Relaxed structures from a DFT study of one CH4 molecule in hydrogenated amorphous silicon nitride (SiN:H) with 20% H (modelled as Si44N62H26)

They can include metastable forms, forms that only their symmetry keeps from distorting, and reference structures, such as a clean host or a free molecule. Many lattices were held, and may come from another functional. Learned potentials proposed many of the starting structures, and made any amorphous part.

A cell of the film with one added CH4 (1 C, 30 H, 62 N and 44 Si atoms), relaxed in r2SCAN+rVV10:
137
Lattice="11.0636 -0.2972 -0.3035 -0.2843 11.68 0.162 -0.305 0.1654 11.3436" pbc="T T T"
N 9.305 0.911 0.192
Si 2.884 8.087 0.399
N 4.567 8.722 0.399
N 6.03 4.568 0.515
H 6.74 6.993 0.478
N 0.989 0.402 0.736
N 6.439 0.096 0.82
N 1.368 5.234 0.77
Si 4.839 0.974 0.931
N 10.362 3.415 1.002
Si 0.939 3.617 1.019
H 9.893 4.31 1.045
Si 1.715 10.707 1.028
Si 6.695 3.067 1.139
H 5.26 4.931 1.077
H 7.997 5.892 1.079
C 7.394 6.761 1.306
Si 10.534 8.131 1.289
Si 9.541 2.036 1.492
H 8.032 7.608 1.513
H 9.248 8.794 1.511
N 3.295 11.516 1.503
H 7 9.14 1.667
H 8.948 10.586 1.85
N 2.316 7.452 2.008
N 0.596 9.684 2.038
N 5.464 2.234 2.084
N 8.134 2.785 2.144
H 6.731 6.569 2.142
Si 4.886 8.785 2.133
N 1.909 2.711 2.156
Si 1.117 6.177 2.2
N 10.597 6.632 2.153
Si 1.157 1.162 2.331
N 6.41 9.424 2.461
Si 6.762 11.111 2.497
N 8.423 11.125 2.537
N 10.652 1.225 2.6
H 4.869 7.386 2.628
H 3.735 4.271 3.244
N 3.67 9.513 3.219
Si 3.231 11.209 3.19
H 7.809 8.211 3.325
H 7.384 5.525 3.37
Si 9.791 0.093 3.512
Si 2.38 3.708 3.474
N 1.253 5.046 3.549
Si 9.473 6.487 3.526
N 1.56 11.581 3.539
N 8.329 5.212 3.555
Si 2.623 8.177 3.601
Si 5.794 1.717 3.731
Si 0.593 10.151 3.68
N 6.715 0.235 3.812
Si 8.445 3.518 3.763
N 8.65 7.944 3.845
N 4.246 0.75 3.889
N 10.264 10.337 4.165
H 3.256 7.156 4.46
N 1.231 8.769 4.484
N 7.167 2.767 4.616
N 10.032 3.425 4.599
N 10.561 6.231 4.818
N 2.333 2.747 4.91
Si 9.126 9.221 4.857
N 9.193 0.771 4.974
Si 0.203 4.998 4.97
Si 3.531 1.526 5.172
Si 7.652 -0.021 5.26
H 4.808 3.476 5.337
H 6.888 9.405 5.263
N 4.979 2.471 5.426
N 7.711 9.979 5.452
Si 0.307 7.917 5.705
Si 9.96 2.128 5.773
N 10.127 8.604 6.093
Si 6.574 2.34 6.198
N 1.221 4.831 6.356
Si 1.798 3.241 6.484
H -0.107 11.554 6.519
N 3.245 0.617 6.584
N 6.823 0.619 6.668
H 2.51 11.385 6.732
N 0.437 2.276 6.916
H 8.999 2.442 6.866
N 1.368 7.504 6.935
H 1.787 9.984 6.893
H 6.793 3.294 7.286
N 3.214 3.169 7.509
Si 10.142 9.563 7.517
N -0.263 11.427 7.519
Si 1.523 5.968 7.603
H 7.843 9.19 7.636
Si 1.67 8.89 7.869
Si 3.49 1.493 8.017
N 3.222 5.971 8.076
Si 0.528 1.142 8.23
N 8.584 9.532 8.241
Si 6.285 0.06 8.336
H 4.659 9.764 8.258
Si 3.668 4.416 8.611
N 5.131 1.377 8.653
N 3.139 8.72 8.69
H 9.491 1.145 8.809
N 0.28 9.166 8.832
N 5.383 10.105 8.894
N 2.1 1.326 9.066
H -0.344 5.678 9.098
N 0.67 5.713 9.094
N 10.448 1.127 9.174
N 5.274 4.213 9.186
Si 3.61 7.163 9.256
H 3.094 9.416 9.447
N 7.574 0.047 9.523
N 5.255 7.133 9.793
Si 8.194 10.183 9.761
Si 5.32 2.606 9.915
N 2.734 4.216 10.023
H 7.382 5.599 10.004
Si 5.93 5.479 10.236
H 0.101 2.786 10.286
Si 5.503 8.888 10.309
Si 2.386 2.544 10.354
Si 1.69 5.51 10.51
Si 0.003 9.409 10.462
N 9.803 10.354 10.461
N 2.594 6.96 10.635
Si 10.367 0.335 10.742
N 7.153 9.175 10.721
H 10.529 6.847 10.764
N 3.972 2.088 10.946
N 6.711 2.483 10.896
Si 7.364 0.885 11.035
N 0.854 2.91 10.978
N 10.344 7.818 10.986
H 7.674 8.363 11.043
N 1.618 9.677 11.157
